Relaxed surfaces of CaAl2O4 (Pnma)

Miller indices refer to the conventional cell with roughly a = 8.9 Å, b = 2.9 Å, c = 10.3 Å. A slab's termination, or an adsorbate's site, needn't be the most stable one. Unless it was free, the lattice is the bulk crystal's, which may come from another functional.

A (011) slab (32 Al, 16 Ca and 64 O atoms), relaxed in r2SCAN+rVV10:
112
Lattice="8.8851 0 0 0 10.6816 0 0 0 25.5171" pbc="T T F"
O 2.108 4.262 7.614
O 2.335 9.603 7.614
O 8.38 5.203 7.685
O 4.947 10.544 7.685
O 8.083 0.187 7.792
O 4.478 2.918 7.846
O 5.244 5.528 7.792
O 8.849 8.259 7.846
Ca 2.055 1.964 7.917
Al 3.804 4.551 7.925
Ca 2.387 7.305 7.917
Al 0.639 9.892 7.925
Ca 6.771 3.913 8.327
Ca 6.556 9.254 8.327
Al 5.004 1.383 8.458
Al 8.323 6.724 8.458
O 0.016 2.66 8.576
O 4.427 8.001 8.576
Al 0.696 4.363 8.89
Al 3.747 9.704 8.89
O 1.048 0.207 9.427
Al 8.237 1.156 9.429
O 3.394 5.547 9.427
Al 5.09 6.496 9.429
O 3.657 0.936 9.542
O 0.785 6.277 9.542
O 6.328 1.686 9.618
O 7 7.027 9.618
O 1.871 3.633 10.353
O 8.236 4.459 10.443
O 2.571 8.974 10.353
O 5.091 9.8 10.443
O 5.407 4.891 10.57
O 7.921 10.231 10.57
Al 3.627 4.189 10.676
Al 0.816 9.53 10.676
Al 4.938 0.855 11.071
Ca 2.129 1.41 11.116
Al 8.389 6.196 11.071
Ca 2.314 6.75 11.116
O 8.67 1.925 11.247
O 4.658 7.266 11.247
O 4.193 2.622 11.476
Ca 6.615 3.217 11.47
O 0.249 7.963 11.476
Ca 6.713 8.558 11.47
Al 0.534 3.675 11.725
Al 3.909 9.016 11.725
O 3.411 5.004 12.244
O 1.031 10.345 12.244
O 3.735 0.139 12.31
Al 8.137 0.463 12.267
O 0.708 5.48 12.31
Al 5.191 5.804 12.267
O 6.251 0.943 12.441
O 7.077 6.284 12.441
O 1.808 2.864 13.076
O 2.634 8.205 13.076
Al 3.695 3.344 13.25
O 8.177 3.668 13.207
Al 0.748 8.685 13.25
O 5.151 9.009 13.207
O 5.474 4.144 13.273
O 7.854 9.485 13.273
Al 4.976 0.132 13.792
Al 8.351 5.473 13.792
Ca 2.172 0.59 14.047
O 8.636 1.185 14.041
Ca 2.27 5.931 14.047
O 4.692 6.526 14.041
O 4.227 1.882 14.27
O 0.215 7.223 14.27
Ca 6.571 2.398 14.401
Al 0.496 2.952 14.446
Ca 6.757 7.738 14.401
Al 3.947 8.293 14.446
Al 5.258 4.958 14.841
Al 8.069 10.299 14.841
O 3.478 4.257 14.947
O 0.964 9.598 14.947
O 0.649 4.689 15.074
O 3.794 10.03 15.074
O 6.314 0.174 15.164
O 7.014 5.515 15.164
O 1.885 2.121 15.899
O 2.557 7.462 15.899
O 8.1 2.871 15.975
O 5.228 8.212 15.975
Al 3.795 2.651 16.088
O 5.491 3.601 16.09
Al 0.648 7.992 16.088
O 7.837 8.941 16.09
Al 8.189 4.785 16.627
Al 5.138 10.126 16.627
O 4.458 1.147 16.941
O 8.869 6.488 16.941
Al 0.562 2.424 17.059
Al 3.881 7.765 17.059
Ca 2.114 5.235 17.19
Ca 2.329 10.576 17.19
Ca 6.498 1.843 17.6
Al 5.081 4.597 17.592
Ca 6.83 7.184 17.6
Al 8.246 9.938 17.592
O 0.036 0.889 17.671
O 3.641 3.62 17.725
O 4.407 6.23 17.671
O 0.802 8.961 17.725
O 0.505 3.945 17.832
O 3.938 9.285 17.832
O 6.777 4.886 17.904
O 6.55 10.227 17.904

A (001) slab (16 Al, 8 Ca and 32 O atoms), relaxed in r2SCAN+rVV10 with the first 34 atoms held:
56
Lattice="2.862 0 0 0 8.8851 0 0 0 34.895" pbc="T T F"
Ca 0.715 2.151 11.334
O 2.146 6.251 11.309
O 0.715 8.655 11.948
O 0.715 4.212 12.656
O 2.146 1.808 13.295
Ca 0.715 6.594 13.27
Al 0.715 0.549 13.733
Al 2.146 3.719 13.817
O 2.146 8.196 14.134
O 2.146 5.46 14.673
O 0.715 3.425 15.077
O 0.715 0.689 15.615
Al 0.715 5.166 15.933
Al 2.146 8.336 16.016
Ca 2.146 2.291 16.48
O 0.715 7.077 16.454
O 2.146 4.673 17.094
O 2.146 0.23 17.801
O 0.715 2.634 18.441
Ca 2.146 6.734 18.415
Al 2.146 3.893 18.879
Al 0.715 0.724 18.962
O 0.715 5.132 19.28
O 0.715 7.868 19.818
O 2.146 1.017 20.222
O 2.146 3.753 20.761
Al 2.146 8.161 21.078
Al 0.715 4.992 21.162
Ca 0.715 2.151 21.625
O 2.146 6.251 21.6
O 0.715 8.655 22.239
O 0.715 4.212 22.947
O 2.146 1.808 23.586
Ca 0.715 6.594 23.561
O 2.146 0.149 7.604
Ca 2.146 6.884 8.095
O 0.715 2.622 8.28
O 0.715 5.067 8.378
Al 0.715 0.778 8.522
Al 2.146 3.73 8.547
O 0.715 7.769 9.585
O 2.146 1.03 9.995
O 2.146 3.927 10.386
Al 2.146 8.214 10.764
Al 0.715 5.042 10.921
Al 0.715 0.6 23.974
Al 2.146 3.771 24.131
O 2.146 8.369 24.509
O 2.146 5.473 24.9
O 0.715 3.327 25.31
Al 2.146 8.173 26.348
Al 0.715 5.22 26.373
O 0.715 0.624 26.517
O 0.715 7.064 26.615
Ca 2.146 2.441 26.8
O 2.146 4.592 27.291

A (101) slab (24 Al, 12 Ca and 48 O atoms), relaxed in r2SCAN+rVV10 with the first 36 atoms held:
84
Lattice="2.862 0 0 0 13.596 0 0 0 35.8691" pbc="T T F"
Ca 0.715 0.191 13.887
O 0.715 7.324 14.235
Al 0.715 10.924 14.242
O 2.146 1.892 14.534
O 0.715 3.914 14.61
Al 2.146 8.478 14.902
O 2.146 12.078 14.908
Ca 2.146 5.615 15.257
O 0.715 9.591 15.578
Al 0.715 2.398 15.734
O 0.715 0.538 16.31
O 2.146 7.637 16.658
Al 2.146 12.932 16.695
O 2.146 2.889 16.973
O 0.715 5.295 17.032
O 0.715 11.787 17.297
Ca 2.146 9.984 17.355
Al 0.715 7.08 17.791
Al 2.146 4.533 18.078
Ca 0.715 1.629 18.514
O 2.146 13.422 18.573
O 2.146 6.318 18.837
O 0.715 8.723 18.896
O 0.715 3.976 19.211
Al 0.715 12.277 19.174
O 2.146 11.075 19.559
Al 2.146 9.215 20.135
O 2.146 2.022 20.291
Ca 0.715 5.997 20.612
Al 0.715 3.135 20.967
O 0.715 13.13 20.961
O 2.146 7.699 21.259
O 0.715 9.721 21.335
Al 2.146 0.689 21.627
O 2.146 4.289 21.634
Ca 2.146 11.422 21.982
O 0.715 1.141 7.714
O 0.715 11.226 7.91
Ca 2.146 12.917 8.184
Al 2.146 2.231 8.269
O 0.715 3.468 8.61
Al 0.715 10.211 9.221
O 0.715 8.388 9.479
Al 2.146 7.264 10.023
O 2.146 1.761 10.063
Ca 2.146 4.103 10.285
O 0.715 6.058 10.311
O 0.715 12.943 10.29
O 2.146 10.522 10.352
Al 0.715 1.191 11.044
Al 2.146 12.319 11.353
O 2.146 7.6 11.823
Ca 0.715 9.405 11.903
O 2.146 0.43 12.139
O 0.715 2.906 12.166
Al 0.715 6.418 12.447
O 0.715 11.703 12.502
O 2.146 5.279 12.754
Al 2.146 3.376 13.341
O 2.146 9.783 13.585
O 0.715 1.829 22.284
Al 0.715 8.237 22.528
O 0.715 6.334 23.115
Al 2.146 5.195 23.422
O 2.146 13.506 23.367
O 2.146 8.707 23.703
O 0.715 11.183 23.73
Ca 2.146 2.208 23.966
O 0.715 4.013 24.046
Al 0.715 12.89 24.516
Al 2.146 10.422 24.825
O 0.715 1.091 25.517
O 2.146 5.555 25.558
Ca 0.715 7.51 25.584
O 2.146 12.266 25.579
Al 0.715 4.349 25.846
O 0.715 9.852 25.806
O 2.146 3.225 26.39
Al 2.146 1.402 26.648
O 2.146 8.145 27.259
Al 0.715 9.382 27.6
Ca 0.715 12.292 27.685
O 2.146 0.387 27.959
O 2.146 10.472 28.155

A (110) slab (48 Al, 24 Ca and 96 O atoms), relaxed in r2SCAN+rVV10 with the first 66 atoms held:
168
Lattice="9.3346 0 0 0 10.2911 0 0 0 31.9887" pbc="T T F"
Al 2.882 4.088 13.048
O 7.269 10.089 12.958
O 2.914 0.741 13.059
Al 3.047 9.15 13.102
O 8.019 2.219 13.2
O 3.79 7.365 13.341
Al 8.761 4.004 13.439
O 8.894 5.886 13.482
Al 8.927 9.233 13.492
O 4.539 4.943 13.582
O 5.292 1.579 13.825
Ca 0.951 1.605 13.93
Ca 5.751 8.686 13.973
O 1.41 8.712 14.078
O 2.163 5.348 14.32
Al 7.11 1.058 14.41
O 7.143 4.405 14.421
Al 7.276 6.287 14.464
O 2.913 2.926 14.562
O 8.018 8.072 14.703
Al 3.655 1.141 14.801
O 3.788 9.55 14.844
O 8.767 0.202 14.944
Al 3.821 6.204 14.854
O 0.186 3.566 15.187
Ca 5.179 3.54 15.292
Ca 0.645 6.751 15.335
O 5.639 6.725 15.44
O 6.392 10.089 15.682
O 2.037 0.741 15.783
Al 2.004 4.088 15.772
Al 2.17 9.15 15.826
O 7.141 2.219 15.924
O 2.912 7.365 16.065
Al 7.883 4.004 16.163
O 8.016 5.886 16.206
Al 8.049 9.233 16.216
O 3.661 4.943 16.306
O 4.414 1.579 16.549
Ca 0.073 1.605 16.654
Ca 4.874 8.686 16.697
O 0.533 8.712 16.802
O 1.286 5.348 17.045
Al 6.233 1.058 17.135
O 6.265 4.405 17.145
Al 6.399 6.287 17.188
O 2.035 2.926 17.286
O 7.141 8.072 17.427
Al 2.777 1.141 17.525
Al 2.943 6.204 17.578
O 2.91 9.55 17.568
O 7.89 0.202 17.668
O 8.643 3.566 17.911
Ca 4.302 3.54 18.016
Ca 9.102 6.751 18.059
O 4.762 6.725 18.164
O 5.514 10.089 18.407
O 1.159 0.741 18.507
Al 1.127 4.088 18.497
O 6.264 2.219 18.648
Al 1.293 9.15 18.55
O 2.035 7.365 18.789
Al 7.006 4.004 18.887
O 7.139 5.886 18.93
Al 7.172 9.233 18.94
O 2.784 4.943 19.03
O 9.242 10.208 7.54
O 4.369 0.496 7.567
O 5.421 7.636 7.748
Al 4.44 9.086 7.948
Ca 2.966 2.145 8.113
Ca 7.349 8.898 8.113
Al 1.146 9.2 8.292
O 7.038 1.285 8.53
O 0.279 7.648 8.528
O 2.828 8.633 8.505
O 4.023 5.364 8.798
O 8.799 4.558 8.87
Al 8.698 0.873 9.048
O 4.739 2.809 9.149
Al 8.761 6.252 9.196
Al 5.358 1.073 9.262
Al 5.345 6.468 9.257
Ca 6.924 3.446 9.451
Ca 2.379 6.524 9.514
O 5.413 9.505 9.457
O 1.138 0.085 9.633
O 7.168 6.842 9.677
O 2.009 3.563 9.772
Al 3.861 4.089 10.225
O 8.164 9.897 10.248
O 3.737 0.721 10.353
O 8.892 2.185 10.355
Al 0.313 4 10.526
Al 3.845 9.185 10.536
O 4.52 7.421 10.592
O 0.372 5.985 10.714
O 5.456 4.996 10.786
Al 0.477 9.338 10.993
O 6.182 1.532 11.142
Ca 1.88 1.698 11.132
Ca 6.602 8.66 11.199
O 2.224 8.706 11.376
O 3.043 5.361 11.546
O 8.048 4.408 11.63
Al 7.917 1.089 11.712
O 3.834 2.947 11.845
Al 8.166 6.24 11.856
O 8.905 8.059 11.98
Al 4.537 1.176 12.073
Al 4.659 6.174 12.077
O 4.65 9.545 12.155
O 0.276 0.263 12.265
O 1.055 3.582 12.455
Ca 6.075 3.563 12.464
Ca 1.579 6.723 12.552
O 6.533 6.728 12.671
O 3.52 1.582 19.317
Ca 8.474 1.578 19.437
Ca 3.978 8.708 19.525
O 8.998 8.728 19.533
O 0.443 5.408 19.724
O 5.404 4.4 19.834
Al 5.394 1.028 19.912
Al 5.516 6.322 19.916
O 1.149 2.913 20.009
Al 1.888 1.094 20.133
O 6.219 8.092 20.144
Al 2.136 6.235 20.276
O 7.01 0.216 20.442
O 2.006 9.553 20.359
O 7.83 3.561 20.613
Ca 3.451 3.515 20.789
O 3.872 6.678 20.847
Ca 8.174 6.843 20.857
Al 0.241 4.192 20.995
O 4.597 10.141 21.202
O 0.347 0.839 21.275
O 5.534 2.275 21.397
Al 6.208 4.039 21.453
Al 0.406 9.145 21.462
O 6.317 5.867 21.636
O 1.161 7.331 21.633
O 1.889 4.751 21.74
Al 6.193 9.235 21.764
O 8.044 8.708 22.217
O 2.885 1.696 22.311
O 8.915 5.231 22.356
Ca 7.675 1.379 22.475
O 4.64 4.36 22.532
Ca 3.129 8.592 22.537
Al 4.709 1.323 22.732
Al 4.695 6.218 22.727
Al 1.292 1.106 22.792
O 5.314 7.955 22.84
Al 1.355 6.019 22.941
O 1.254 9.704 23.119
O 6.03 0.218 23.191
O 0.44 2.502 23.46
O 7.226 3.487 23.484
O 3.015 6.43 23.459
Al 8.907 4.054 23.697
Ca 2.704 3.753 23.876
Ca 7.087 7.291 23.876
Al 5.613 3.94 24.041
O 4.633 2.49 24.241
O 0.812 5.062 24.448
O 5.684 5.642 24.421

A (011) slab (48 Al, 24 Ca and 96 O atoms), relaxed in r2SCAN+rVV10 with the first 60 atoms held:
168
Lattice="8.8851 0 0 0 10.6816 0 0 0 31.0318" pbc="T T F"
O 6.251 0.947 12.492
O 7.077 6.287 12.492
O 1.808 2.861 13.025
O 2.634 8.201 13.025
Al 3.719 3.363 13.164
O 8.196 3.669 13.249
Al 0.724 8.704 13.164
O 5.132 9.009 13.249
O 5.46 4.188 13.394
O 7.868 9.528 13.394
Al 4.992 0.141 13.754
Al 8.336 5.482 13.754
Ca 2.151 0.588 13.878
Ca 2.291 5.929 13.878
O 8.655 1.18 14.042
O 4.673 6.52 14.042
O 4.212 1.861 14.232
O 0.23 7.202 14.232
Ca 6.594 2.452 14.396
Ca 6.734 7.793 14.396
Al 0.549 2.899 14.521
Al 3.893 8.24 14.521
O 3.425 4.194 14.881
O 1.017 9.534 14.881
O 0.689 4.712 15.025
O 3.753 10.053 15.025
Al 5.166 5.018 15.11
Al 8.161 10.359 15.11
O 6.251 0.18 15.25
O 7.077 5.521 15.25
O 1.808 2.094 15.782
O 2.634 7.435 15.782
Al 3.719 2.596 15.922
Al 0.724 7.937 15.922
O 8.196 2.902 16.007
O 5.132 8.243 16.007
O 5.46 3.421 16.151
O 7.868 8.762 16.151
Al 8.336 4.715 16.511
Al 4.992 10.056 16.511
Ca 2.291 5.162 16.635
Ca 2.151 10.503 16.635
O 8.655 0.413 16.8
O 4.673 5.753 16.8
O 4.212 1.094 16.989
O 0.23 6.435 16.989
Ca 6.594 1.686 17.154
Ca 6.734 7.026 17.154
Al 0.549 2.132 17.278
Al 3.893 7.473 17.278
O 3.425 3.427 17.638
O 1.017 8.767 17.638
O 0.689 3.946 17.782
O 3.753 9.286 17.782
Al 5.166 4.251 17.867
Al 8.161 9.592 17.867
O 7.077 4.754 18.007
O 6.251 10.095 18.007
O 1.808 1.327 18.539
O 2.634 6.668 18.539
O 2.12 4.262 7.598
O 2.322 9.603 7.598
O 8.379 5.192 7.682
O 4.949 10.533 7.682
O 8.06 0.19 7.8
O 4.492 2.921 7.845
O 5.267 5.531 7.8
O 8.835 8.262 7.845
Ca 2.046 1.968 7.891
Al 3.821 4.556 7.903
Ca 2.396 7.309 7.891
Al 0.622 9.897 7.903
Al 5.006 1.377 8.445
Ca 6.775 3.916 8.374
Al 8.321 6.718 8.445
Ca 6.553 9.257 8.374
O 0.014 2.654 8.583
O 4.429 7.995 8.583
Al 0.703 4.359 8.886
Al 3.74 9.699 8.886
O 1.035 0.208 9.408
O 3.407 5.549 9.408
O 3.657 0.928 9.523
Al 8.226 1.152 9.452
O 0.786 6.269 9.523
Al 5.102 6.493 9.452
O 6.305 1.668 9.65
O 7.023 7.008 9.65
O 1.88 3.633 10.33
O 2.563 8.974 10.33
O 8.227 4.446 10.448
O 5.1 9.787 10.448
Al 3.649 4.192 10.634
O 5.423 4.886 10.577
Al 0.794 9.533 10.634
O 7.905 10.227 10.577
Al 4.964 0.85 11.047
Al 8.363 6.191 11.047
Ca 2.125 1.418 11.059
Ca 2.317 6.759 11.059
O 8.655 1.914 11.26
O 4.673 7.255 11.26
O 4.218 2.629 11.456
Ca 6.615 3.233 11.517
O 0.224 7.969 11.456
Ca 6.713 8.574 11.517
Al 0.536 3.657 11.742
Al 3.906 8.998 11.742
O 3.424 4.994 12.199
O 1.018 10.335 12.199
O 3.743 0.141 12.269
O 0.7 5.482 12.269
Al 8.136 0.46 12.351
Al 5.192 5.8 12.351
Al 3.693 1.814 18.681
Al 0.749 7.155 18.681
O 8.185 2.133 18.763
O 5.461 2.62 18.833
O 5.142 7.473 18.763
O 7.867 7.961 18.833
Al 8.349 3.957 19.29
Al 4.979 9.298 19.29
Ca 2.27 4.381 19.515
Ca 2.172 9.722 19.515
O 4.667 4.986 19.576
O 8.661 10.327 19.576
O 4.212 0.36 19.771
O 0.23 5.7 19.771
Ca 6.568 0.855 19.973
Al 0.522 1.423 19.984
Ca 6.76 6.196 19.973
Al 3.921 6.764 19.984
Al 5.236 3.422 20.398
Al 8.091 8.763 20.398
O 3.462 2.728 20.455
O 0.98 8.069 20.455
O 0.658 3.168 20.584
O 3.785 8.509 20.584
O 7.005 3.981 20.702
O 6.322 9.322 20.702
O 1.862 0.606 21.382
O 2.58 5.947 21.382
O 8.099 1.345 21.509
O 5.228 6.686 21.509
Al 3.783 1.121 21.58
O 5.478 2.065 21.624
Al 0.659 6.462 21.58
O 7.85 7.406 21.624
Al 8.182 3.256 22.146
Al 5.145 8.597 22.146
O 8.871 4.961 22.449
O 4.456 10.301 22.449
Al 0.564 0.896 22.586
Al 3.879 6.237 22.586
Ca 2.111 3.699 22.658
Ca 2.332 9.039 22.658
Ca 6.489 0.305 23.141
Al 5.064 3.058 23.129
Ca 6.839 5.646 23.141
Al 8.263 8.399 23.129
O 3.618 2.083 23.232
O 4.393 4.693 23.187
O 0.825 7.424 23.232
O 0.05 10.034 23.187
O 0.506 2.422 23.349
O 3.936 7.763 23.349
O 6.765 3.352 23.434
O 6.563 8.693 23.434

A (111) slab (48 Al, 24 Ca and 96 O atoms), relaxed in r2SCAN+rVV10 with the first 66 atoms held:
168
Lattice="9.3346 0 0 0.8775 10.6455 0 0 0 30.7762" pbc="T T F"
O 6.294 5.222 12.346
O 1.188 0.29 12.45
O 1.314 6.159 12.49
Al 5.41 1.235 12.551
O 5.545 7.624 12.732
O 4.668 3.021 12.777
O 8.898 4.487 13.019
Al 4.802 9.411 12.958
O 9.024 10.356 13.06
O 3.918 5.424 13.163
O 3.792 0.596 13.398
Al 1.347 9.392 13.357
O 1.941 3.48 13.545
Al 9.031 6.295 13.542
Ca 6.934 3.428 13.64
Ca 7.506 8.74 13.681
O 3.165 8.738 13.79
O 8.896 1.989 13.913
Al 5.576 6.114 13.898
Al 3.759 3.834 14.244
O 9.773 7.959 14.23
O 6.169 1.211 14.353
Ca 1.828 1.209 14.461
Ca 2.4 6.52 14.503
Al 0.304 3.653 14.6
O 7.394 6.469 14.598
O 5.543 9.353 14.744
Al 7.988 0.557 14.786
O 5.416 4.525 14.98
O 9.771 5.462 15.124
O 1.188 10.238 15.083
Al 4.532 0.538 15.185
O 3.79 2.324 15.41
O 4.667 6.927 15.366
Al 3.925 8.714 15.592
O 8.02 3.789 15.653
O 8.147 9.659 15.693
O 3.041 4.727 15.797
Al 9.804 8.695 15.99
O 3.792 10.544 16.032
O 1.063 2.783 16.178
Al 8.154 5.598 16.176
Ca 6.057 2.731 16.273
Ca 6.629 8.043 16.315
O 2.288 8.041 16.423
O 8.019 1.292 16.546
Al 4.698 5.417 16.532
Al 2.882 3.137 16.878
O 8.896 7.262 16.864
O 5.292 0.514 16.987
Ca 0.951 0.512 17.095
Ca 1.523 5.823 17.136
Al 8.761 2.956 17.234
O 6.517 5.772 17.231
O 4.665 8.655 17.378
Al 7.988 10.505 17.419
O 4.539 3.828 17.613
O 9.645 9.541 17.716
O 8.894 4.765 17.757
Al 4.532 10.486 17.818
O 2.913 1.627 18.044
O 3.79 6.23 17.999
Al 3.047 8.017 18.225
O 7.143 3.092 18.286
O 7.269 8.962 18.327
O 2.163 4.029 18.43
O 2.332 0.04 6.629
Ca 3.475 3.551 7.021
O 1.3 8.409 7.064
Al 1.762 10.068 7.4
Ca 7.465 10.498 7.421
O 8.807 0.437 7.55
O 5.398 4.296 7.514
Ca 7.549 4.454 7.478
O 9.306 5.791 7.556
O 7.706 8.27 7.594
Al 9.29 7.53 7.829
O 4.963 6.919 8.017
Al 3.258 0.2 8.086
O 3.993 1.798 8.197
O 2.468 4.997 8.221
Ca 2.854 7.215 8.283
O 9.155 3.204 8.57
Al 6.421 7.632 8.619
O 5.534 9.889 8.6
O 6.84 1.627 8.823
Al 0.83 4.715 8.756
Al 8.634 1.523 8.96
Al 5.223 5.314 9.001
O 2.707 10.153 9.048
Al 5.261 2.159 9.43
O 6.942 5.936 9.374
O 9.768 7.763 9.496
O 5.369 3.78 10.095
O 6.491 8.319 10.248
O 9.044 0.422 10.343
O 9.729 5.226 10.388
O 4.65 6.14 10.544
Al 5.524 9.89 10.456
O 4.601 1.096 10.685
Al 2.164 10.043 10.81
Ca 7.782 3.987 10.874
Ca 8.472 9.459 10.944
Al 9.775 6.911 11.04
O 2.794 4.134 11.098
O 3.964 9.435 11.225
O 0.437 2.702 11.349
Al 6.388 6.769 11.302
Al 4.488 4.501 11.618
O 1.353 8.614 11.606
Ca 2.695 2.016 11.68
O 7.069 1.918 11.845
Ca 3.313 7.23 11.873
Al 1.196 4.302 11.952
O 8.228 7.16 11.953
O 6.431 10.026 12.092
Al 8.841 1.355 12.163
Al 8.951 7.897 18.613
O 2.904 9.871 18.684
O 0.229 2.091 18.823
Al 7.261 4.949 18.824
Ca 5.144 2.021 18.903
O 1.388 7.334 18.931
Ca 5.762 7.236 19.096
O 7.104 0.637 19.17
Al 3.969 4.75 19.158
O 8.021 6.549 19.427
Al 2.069 2.483 19.475
O 5.371 10.462 19.551
Al 8.017 2.341 19.736
O 5.663 5.117 19.678
Ca 0.862 10.438 19.832
Ca 0.675 5.264 19.903
Al 7.17 9.853 19.966
O 3.857 8.156 20.091
O 3.807 3.112 20.232
Al 3.811 10.006 20.32
O 8.062 4.025 20.388
O 8.747 8.829 20.433
O 1.966 0.932 20.528
O 3.088 5.472 20.682
O 8.024 1.488 21.28
Al 3.196 7.092 21.347
O 1.515 3.315 21.402
O 6.627 9.744 21.729
Al 3.234 3.937 21.775
Al 9.158 7.728 21.816
Al 7.627 4.537 22.02
O 1.617 7.624 21.953
Al 2.036 1.619 22.158
O 8.637 6.048 22.206
O 3.8 10.008 22.176
Ca 5.603 2.037 22.493
O 5.989 4.254 22.555
O 4.464 7.453 22.58
Al 5.199 9.051 22.69
O 3.494 2.332 22.759
Al 8.502 1.721 22.947
O 0.751 0.981 23.183
O 8.486 3.46 23.22
O 8.985 8.815 23.226
Ca 0.908 4.797 23.298
O 3.059 4.956 23.262
Ca 1.869 9.399 23.355
Al 7.572 9.829 23.376
O 7.157 0.842 23.712
Ca 4.982 5.701 23.755
O 6.125 9.212 24.148
